Relaxed structures: Fm-3m Ag(100) on Cmcm YGe3(001)

5 cells of Ag(100) on 1 of YGe3(001), with [001] along [100]; the film is strained by +3.1% and −2.1% in the plane and −0.4% along its normal. The learned potential PET-MAD placed the film on the substrate, for up to three pairs of terminations. DFT then relaxed up to 6 Å on each side of the interface, with the rest of the substrate held and the rest of the film rigid, and the same atoms of each slab alone.

The interface (Ag30Ge18Y6), relaxed in r2SCAN+rVV10:
54
Lattice="3.9983 0 0 1.9991 10.5226 0 0 0 35.84" pbc="T T F"
Ge 1.998 0.544 6.847
Y 2.003 8.862 7.025
Ge 4.006 6.667 7.123
Ge 4.002 4.26 7.272
Y 3.997 1.758 8.857
Ge 2.009 6.469 8.852
Ge 1.997 3.996 9.01
Ge 4.001 9.811 8.978
Ge 1.999 0.793 10.939
Y 2.002 8.763 10.926
Ge 4.005 4.051 10.985
Ge 3.998 6.522 11.082
Y 3.997 1.773 12.841
Ge 2 6.496 12.836
Ge 1.998 4.041 12.925
Ge 3.991 9.681 12.885
Ge 1.993 0.742 14.762
Ge 4.003 4.11 14.892
Ge 3.991 6.577 15.047
Y 1.995 8.784 14.961
Y 3.994 1.724 16.613
Ge 1.99 6.405 16.73
Ge 1.991 3.909 16.759
Ge 3.989 9.983 16.954
Ag 3.99 7.593 18.577
Ag 1.988 9.733 18.719
Ag 1.994 1.43 18.952
Ag 3.988 3.575 18.977
Ag 1.99 5.586 19.117
Ag 1.989 7.767 20.847
Ag 3.99 9.77 20.831
Ag 3.989 1.354 20.921
Ag 1.991 3.476 21.007
Ag 3.989 5.662 21.024
Ag 1.992 1.362 22.942
Ag 3.99 7.756 22.943
Ag 1.99 9.816 22.913
Ag 3.991 3.491 22.976
Ag 1.991 5.646 22.962
Ag 3.991 1.406 24.982
Ag 1.991 3.511 24.982
Ag 3.991 5.615 24.982
Ag 1.991 7.72 24.982
Ag 3.991 9.825 24.982
Ag 1.988 1.403 27.021
Ag 3.987 3.508 27.021
Ag 1.988 5.612 27.021
Ag 3.987 7.717 27.021
Ag 1.988 9.821 27.021
Ag 3.986 1.405 29.018
Ag 1.987 3.51 29.018
Ag 3.986 5.614 29.018
Ag 1.987 7.719 29.018
Ag 3.986 9.823 29.018

The strained slab of Fm-3m Ag(100) alone (Ag30), relaxed in r2SCAN+rVV10:
30
Lattice="3.9983 0 0 1.9991 10.5226 0 0 0 24" pbc="T T F"
Ag 1.983 1.428 6.971
Ag 3.982 3.532 6.971
Ag 1.983 5.637 6.971
Ag 3.982 7.741 6.971
Ag 1.983 9.846 6.971
Ag 3.982 1.427 8.96
Ag 1.983 3.532 8.96
Ag 3.982 5.636 8.96
Ag 1.983 7.741 8.96
Ag 3.982 9.845 8.96
Ag 1.984 1.427 10.97
Ag 3.983 3.531 10.97
Ag 1.984 5.636 10.97
Ag 3.983 7.74 10.97
Ag 1.984 9.845 10.97
Ag 3.984 1.427 13.014
Ag 1.985 3.531 13.014
Ag 3.984 5.636 13.014
Ag 1.985 7.74 13.014
Ag 3.984 9.845 13.014
Ag 1.982 1.424 15.053
Ag 3.981 3.528 15.053
Ag 1.982 5.633 15.053
Ag 3.981 7.737 15.053
Ag 1.982 9.842 15.053
Ag 3.98 1.425 17.049
Ag 1.981 3.53 17.049
Ag 3.98 5.635 17.049
Ag 1.981 7.739 17.049
Ag 3.98 9.844 17.049
